Relaxed crystal structures

Ba3Nb2Mo2O12 (P4/mmm), relaxed in r2SCAN:
{"group": "P4/mmm", "cell": {"a": 4.012, "c": 16.185}, "sites": [["Ba", "1a", 0, 0, 0], ["Ba", "2g", 0, 0, 0.2535], ["Mo", "2h", 0.5, 0.5, 0.1252], ["Nb", "2h", 0.5, 0.5, 0.3829], ["O", "1c", 0.5, 0.5, 0], ["O", "2h", 0.5, 0.5, 0.2499], ["O", "1d", 0.5, 0.5, 0.5], ["O", "4i", 0, 0.5, 0.1247], ["O", "4i", 0, 0.5, 0.3713]]}

Ba3Nb2Mo2O13 (I4/mmm), relaxed in r2SCAN:
{"group": "I4/mmm", "cell": {"a": 3.975, "c": 35.317}, "sites": [["Ba", "2b", 0.5, 0.5, 0], ["Ba", "4e", 0.5, 0.5, 0.1286], ["Nb", "4e", 0, 0, 0.0613], ["Mo", "4e", 0, 0, 0.1927], ["O", "2a", 0, 0, 0], ["O", "4e", 0, 0, 0.1143], ["O", "4e", 0, 0, 0.2393], ["O", "8g", 0, 0.5, 0.0576], ["O", "8g", 0, 0.5, 0.1791]]}

Ba3Nb2Tc2O12 (P4/mmm), relaxed in r2SCAN:
{"group": "P4/mmm", "cell": {"a": 3.998, "c": 16.175}, "sites": [["Ba", "1a", 0, 0, 0], ["Ba", "2g", 0, 0, 0.2505], ["Tc", "2h", 0.5, 0.5, 0.1259], ["Nb", "2h", 0.5, 0.5, 0.3826], ["O", "1c", 0.5, 0.5, 0], ["O", "2h", 0.5, 0.5, 0.2518], ["O", "1d", 0.5, 0.5, 0.5], ["O", "4i", 0, 0.5, 0.1257], ["O", "4i", 0, 0.5, 0.3719]]}

Ba2Bi2Nb3O12 (I4/mmm), relaxed in r2SCAN:
{"group": "I4/mmm", "cell": {"a": 3.986, "c": 33.409}, "sites": [["Nb", "2a", 0, 0, 0], ["Nb", "4e", 0, 0, 0.1314], ["Ba", "4e", 0.5, 0.5, 0.065], ["Bi", "4e", 0.5, 0.5, 0.215], ["O", "4c", 0, 0.5, 0], ["O", "4e", 0, 0, 0.0595], ["O", "8g", 0, 0.5, 0.1225], ["O", "4e", 0, 0, 0.1859], ["O", "4d", 0, 0.5, 0.25]]}

Ba3Ru2Nb2O12 (P4/mmm), relaxed in r2SCAN:
{"group": "P4/mmm", "cell": {"a": 3.99, "c": 16.124}, "sites": [["Ba", "1a", 0, 0, 0], ["Ba", "2g", 0, 0, 0.2489], ["Ru", "2h", 0.5, 0.5, 0.1256], ["Nb", "2h", 0.5, 0.5, 0.3823], ["O", "1c", 0.5, 0.5, 0], ["O", "2h", 0.5, 0.5, 0.2508], ["O", "1d", 0.5, 0.5, 0.5], ["O", "4i", 0, 0.5, 0.1251], ["O", "4i", 0, 0.5, 0.3715]]}
